Relaxed surfaces of CaNi4O8 (R-3m)

Miller indices refer to the conventional cell with roughly a = 5.7 Å, c = 16.7 Å. A slab's termination, or an adsorbate's site, needn't be the most stable one. Unless it was free, the lattice is the bulk crystal's, which may come from another functional.

A (0001) slab (4 Ca, 16 Ni and 32 O atoms, net moment 0.3 μB), relaxed in RPBE:
52
Lattice="5.7979 0 0 0 10.0408 0 0 0 26.3243" pbc="T T F"
Ca 0 0.118 7.839
O 0 8.507 9.241
O 1.4 0.855 9.311
O 4.398 0.855 9.311
O 2.899 8.377 9.307
O 0 3.373 9.402
O 2.899 3.456 9.421
O 1.433 5.85 9.413
O 4.365 5.85 9.413
Ni 2.899 6.705 10.294
Ni 1.454 9.225 10.298
Ni 4.344 9.225 10.298
Ni 0 1.724 10.367
Ni 2.899 1.737 10.399
Ni 1.446 4.216 10.368
Ni 4.352 4.216 10.368
Ni 0 6.693 10.361
O 0 0.026 11.28
O 2.899 5.07 11.306
O 1.473 7.588 11.271
O 4.325 7.588 11.271
O 2.899 9.944 11.313
O 1.364 2.576 11.38
O 4.434 2.576 11.38
O 0 4.93 11.409
Ca 2.899 8.354 13.131
Ca 0 3.352 13.194
O 2.899 6.776 14.915
O 1.535 9.129 14.944
O 4.263 9.129 14.944
O 2.899 1.638 15.045
O 0 1.762 15.011
O 0 6.635 15.018
O 1.426 4.117 15.053
O 4.372 4.117 15.053
Ni 0 9.968 15.925
Ni 1.445 2.48 16.026
Ni 4.353 2.48 16.026
Ni 0 5 16.03
Ni 2.899 5.013 15.963
Ni 1.453 7.489 15.956
Ni 4.345 7.489 15.956
Ni 2.899 9.981 15.957
O 1.466 5.856 16.911
O 4.332 5.856 16.911
O 0 8.25 16.903
O 2.899 8.332 16.923
O 1.499 0.809 17.013
O 4.299 0.809 17.013
O 0 3.329 17.018
O 2.899 3.198 17.084
Ca 2.899 1.547 18.485

A (0001) slab with H added as an adsorbate (4 Ca, 1 H, 16 Ni and 32 O atoms, net moment 0.7 μB), relaxed in RPBE with the first 35 atoms held:
53
Lattice="5.7979 0 0 0 10.0408 0 0 0 26.3243" pbc="T T F"
Ca 0 0.118 6.589
O 0 8.507 7.991
O 1.4 0.855 8.061
O 4.398 0.855 8.061
O 2.899 8.377 8.057
O 0 3.373 8.152
O 2.899 3.456 8.171
O 1.433 5.85 8.163
O 4.365 5.85 8.163
Ni 2.899 6.705 9.044
Ni 1.454 9.225 9.048
Ni 4.344 9.225 9.048
Ni 0 1.724 9.117
Ni 2.899 1.737 9.149
Ni 1.446 4.216 9.118
Ni 4.352 4.216 9.118
Ni 0 6.693 9.111
O 0 0.026 10.03
O 1.473 7.588 10.021
O 4.325 7.588 10.021
O 1.364 2.576 10.13
O 4.434 2.576 10.13
O 2.899 5.07 10.056
O 2.899 9.944 10.063
O 0 4.93 10.159
Ca 0 3.352 11.944
Ca 2.899 8.354 11.881
O 2.899 6.776 13.665
O 1.535 9.129 13.694
O 4.263 9.129 13.694
O 2.899 1.638 13.795
O 0 1.762 13.761
O 1.426 4.117 13.803
O 4.372 4.117 13.803
O 0 6.635 13.768
Ni 0 10.031 14.637
Ni 2.899 5.003 14.714
Ni 1.481 7.476 14.706
Ni 4.317 7.476 14.706
Ni 2.899 9.982 14.719
Ni 1.444 2.483 14.779
Ni 4.353 2.483 14.779
Ni 0 5.002 14.779
O 1.47 5.853 15.67
O 4.328 5.853 15.67
O 2.899 8.341 15.702
O 1.504 0.806 15.782
O 4.294 0.806 15.782
O 2.899 3.221 15.831
O 0 3.335 15.774
O 0 8.241 15.763
H 0 7.97 16.697
Ca 2.899 1.591 17.224

A (0001) slab (4 Ca, 16 Ni and 32 O atoms), relaxed in r2SCAN+U:
52
Lattice="5.6616 0 0 0 9.8063 0 0 0 26.1842" pbc="T T F"
Ca 5.651 0.064 6.567
O 1.338 0.791 8.046
O 4.305 0.792 8.046
O 5.654 8.285 8.02
O 5.653 3.253 8.101
O 2.823 3.357 8.087
O 1.495 5.665 8.064
O 4.15 5.663 8.063
O 2.822 8.199 8.072
Ni 1.417 4.098 9.031
Ni 4.228 4.098 9.031
Ni 2.823 6.521 9.007
Ni 5.655 6.513 9.037
Ni 2.822 1.668 9.105
Ni 5.653 1.663 9.078
Ni 1.419 8.987 9.052
Ni 4.227 8.987 9.053
O 5.652 4.807 10.044
O 2.823 4.921 9.974
O 1.491 7.424 10.019
O 4.159 7.424 10.019
O 2.823 9.688 10.045
O 5.654 9.796 10.004
O 1.298 2.503 10.068
O 4.346 2.506 10.069
Ca 5.657 3.34 11.843
Ca 2.825 8.105 11.84
O 5.657 1.758 13.639
O 2.828 6.637 13.639
O 1.52 8.944 13.615
O 4.133 8.941 13.614
O 2.826 1.649 13.68
O 1.328 4.021 13.664
O 4.321 4.022 13.663
O 5.657 6.526 13.708
Ni 1.398 2.458 14.631
Ni 4.253 2.459 14.631
Ni 2.827 4.933 14.648
Ni 2.827 9.782 14.606
Ni 5.657 9.778 14.579
Ni 5.657 4.925 14.674
Ni 1.402 7.347 14.652
Ni 4.253 7.348 14.651
O 1.481 0.849 15.64
O 4.174 0.849 15.639
O 5.657 3.248 15.611
O 1.323 5.781 15.617
O 4.332 5.783 15.619
O 5.657 8.087 15.595
O 2.828 8.191 15.582
O 2.825 3.162 15.662
Ca 2.829 1.579 17.117

A (0001) slab with H added as an adsorbate (4 Ca, 1 H, 16 Ni and 32 O atoms, net moment 1 μB), relaxed in r2SCAN+U with the first 17 atoms held:
53
Lattice="5.6616 0 0 0 9.8063 0 0 0 26.1842" pbc="T T F"
Ca 5.651 0.064 6.567
O 1.338 0.791 8.046
O 4.305 0.792 8.046
O 5.654 8.285 8.02
O 5.653 3.253 8.101
O 2.823 3.357 8.087
O 1.495 5.665 8.064
O 4.15 5.663 8.063
O 2.822 8.199 8.072
Ni 1.417 4.098 9.031
Ni 4.228 4.098 9.031
Ni 2.823 6.521 9.007
Ni 5.655 6.513 9.037
Ni 2.822 1.668 9.105
Ni 5.653 1.663 9.078
Ni 1.419 8.987 9.052
Ni 4.227 8.987 9.053
O 5.652 4.804 10.046
O 2.823 4.919 9.974
O 1.49 7.424 10.016
O 4.157 7.424 10.019
O 2.823 9.688 10.043
O 5.654 9.797 10.004
O 1.297 2.504 10.071
O 4.347 2.506 10.072
Ca 5.65 3.33 11.84
Ca 2.813 8.103 11.836
O 2.686 6.528 13.508
O 5.643 1.742 13.642
O 1.474 8.861 13.632
O 4.13 8.875 13.638
O 2.724 1.499 13.656
O 1.394 3.988 13.685
O 4.298 4.091 13.665
O 0.008 6.457 13.69
Ni 1.402 2.397 14.646
Ni 4.241 2.401 14.638
Ni 2.844 4.863 14.593
Ni 1.436 7.259 14.608
Ni 4.217 7.262 14.618
Ni 2.792 9.708 14.625
Ni 5.631 9.757 14.578
Ni 0.017 4.855 14.667
O 1.443 5.664 15.572
O 4.25 5.658 15.572
O 2.803 8.082 15.578
O 4.131 0.697 15.684
O 1.445 0.8 15.653
O 2.838 3.096 15.656
O 0.087 3.27 15.663
O 0.119 8.034 15.718
H 0.228 7.745 16.628
Ca 2.829 1.531 17.104

A (0001) slab with H added as an adsorbate (4 Ca, 1 H, 16 Ni and 32 O atoms, net moment 1 μB), relaxed in r2SCAN+U with the first 17 atoms held:
53
Lattice="5.6616 0 0 0 9.8063 0 0 0 26.1842" pbc="T T F"
Ca 5.651 0.064 6.567
O 1.338 0.791 8.046
O 4.305 0.792 8.046
O 5.654 8.285 8.02
O 5.653 3.253 8.101
O 2.823 3.357 8.087
O 1.495 5.665 8.064
O 4.15 5.663 8.063
O 2.822 8.199 8.072
Ni 1.417 4.098 9.031
Ni 4.228 4.098 9.031
Ni 2.823 6.521 9.007
Ni 5.655 6.513 9.037
Ni 2.822 1.668 9.105
Ni 5.653 1.663 9.078
Ni 1.419 8.987 9.052
Ni 4.227 8.987 9.053
O 5.653 4.809 10.04
O 2.822 4.919 9.975
O 1.49 7.423 10.017
O 4.153 7.425 10.023
O 2.822 9.684 10.049
O 5.655 9.797 10.003
O 1.301 2.501 10.065
O 4.35 2.508 10.072
Ca 0.025 3.352 11.808
Ca 2.785 8.096 11.869
O 0.004 1.786 13.605
O 2.816 1.806 13.59
O 4.334 4.05 13.595
O 0.078 6.445 13.628
O 1.457 8.868 13.649
O 4.067 8.915 13.647
O 1.385 4.119 13.67
O 2.765 6.581 13.682
Ni 2.772 0.021 14.583
Ni 1.405 2.506 14.593
Ni 4.248 2.492 14.577
Ni 2.814 4.926 14.601
Ni 5.642 4.908 14.638
Ni 5.616 9.77 14.583
Ni 1.323 7.295 14.677
Ni 4.195 7.326 14.651
O 1.439 0.942 15.605
O 4.153 0.924 15.61
O 2.838 3.25 15.593
O 5.646 3.256 15.589
O 4.218 5.646 15.551
O 5.591 8.036 15.609
O 1.28 5.733 15.651
O 2.619 8.065 15.83
H 2.512 7.608 16.671
Ca 2.809 1.673 17.054

A (0001) slab with H added as an adsorbate (4 Ca, 1 H, 16 Ni and 32 O atoms, net moment 3 μB), relaxed in r2SCAN+U with the first 17 atoms held:
53
Lattice="5.6616 0 0 0 9.8063 0 0 0 26.1842" pbc="T T F"
Ca 5.651 0.064 6.567
O 1.338 0.791 8.046
O 4.305 0.792 8.046
O 5.654 8.285 8.02
O 5.653 3.253 8.101
O 2.823 3.357 8.087
O 1.495 5.665 8.064
O 4.15 5.663 8.063
O 2.822 8.199 8.072
Ni 1.417 4.098 9.031
Ni 4.228 4.098 9.031
Ni 2.823 6.521 9.007
Ni 5.655 6.513 9.037
Ni 2.822 1.668 9.105
Ni 5.653 1.663 9.078
Ni 1.419 8.987 9.052
Ni 4.227 8.987 9.053
O 2.823 4.919 9.974
O 1.492 7.424 10.016
O 4.16 7.423 10.013
O 2.823 9.693 10.038
O 5.654 9.797 10.004
O 1.294 2.503 10.075
O 4.347 2.505 10.072
O 5.652 4.801 10.051
Ca 2.841 8.137 11.81
Ca 5.635 3.303 11.861
O 2.981 1.608 13.642
O 2.85 6.644 13.551
O 0.013 6.69 13.555
O 4.165 8.947 13.582
O 1.542 8.972 13.568
O 5.645 1.81 13.711
O 4.26 4.011 13.743
O 1.375 4.053 13.709
Ni 2.828 4.928 14.599
Ni 0.004 4.97 14.588
Ni 1.427 7.377 14.556
Ni 4.264 7.372 14.566
Ni 0.018 9.782 14.562
Ni 2.86 9.782 14.574
Ni 4.226 2.427 14.725
Ni 1.425 2.46 14.675
O 1.428 5.789 15.502
O 4.258 5.773 15.518
O 0.017 8.057 15.545
O 2.839 8.175 15.533
O 1.518 0.816 15.616
O 4.177 0.797 15.646
O 2.817 3.149 15.737
O 5.451 3.094 16.049
H 5.089 3.909 16.432
Ca 2.818 1.512 17.131

A (0001) slab with H added as an adsorbate (4 Ca, 1 H, 16 Ni and 32 O atoms, net moment 1 μB), relaxed in r2SCAN+U with the first 17 atoms held:
53
Lattice="5.6616 0 0 0 9.8063 0 0 0 26.1842" pbc="T T F"
Ca 5.651 0.064 6.567
O 1.338 0.791 8.046
O 4.305 0.792 8.046
O 5.654 8.285 8.02
O 5.653 3.253 8.101
O 2.823 3.357 8.087
O 1.495 5.665 8.064
O 4.15 5.663 8.063
O 2.822 8.199 8.072
Ni 1.417 4.098 9.031
Ni 4.228 4.098 9.031
Ni 2.823 6.521 9.007
Ni 5.655 6.513 9.037
Ni 2.822 1.668 9.105
Ni 5.653 1.663 9.078
Ni 1.419 8.987 9.052
Ni 4.227 8.987 9.053
O 5.652 4.803 10.047
O 2.823 4.92 9.974
O 1.491 7.424 10.018
O 4.158 7.424 10.018
O 2.823 9.691 10.042
O 5.654 9.796 10.004
O 1.297 2.502 10.069
O 4.347 2.505 10.069
Ca 2.823 8.133 11.812
Ca 5.652 3.319 11.862
O 5.655 1.686 13.647
O 2.83 6.583 13.59
O 5.661 6.598 13.577
O 1.505 8.894 13.605
O 4.141 8.896 13.609
O 2.823 1.568 13.697
O 1.325 3.907 13.705
O 4.316 3.903 13.697
Ni 1.421 7.273 14.579
Ni 4.234 7.273 14.579
Ni 2.825 9.706 14.615
Ni 5.656 9.749 14.56
Ni 1.39 2.356 14.669
Ni 4.255 2.358 14.666
Ni 2.827 4.839 14.652
Ni 5.657 4.839 14.679
O 1.338 5.765 15.598
O 4.322 5.759 15.593
O 5.658 7.947 15.64
O 2.826 8.074 15.56
O 1.488 0.724 15.664
O 4.168 0.728 15.665
O 5.65 3.013 15.706
O 2.822 3.077 15.696
H 0.005 7.302 16.371
Ca 2.829 1.512 17.124
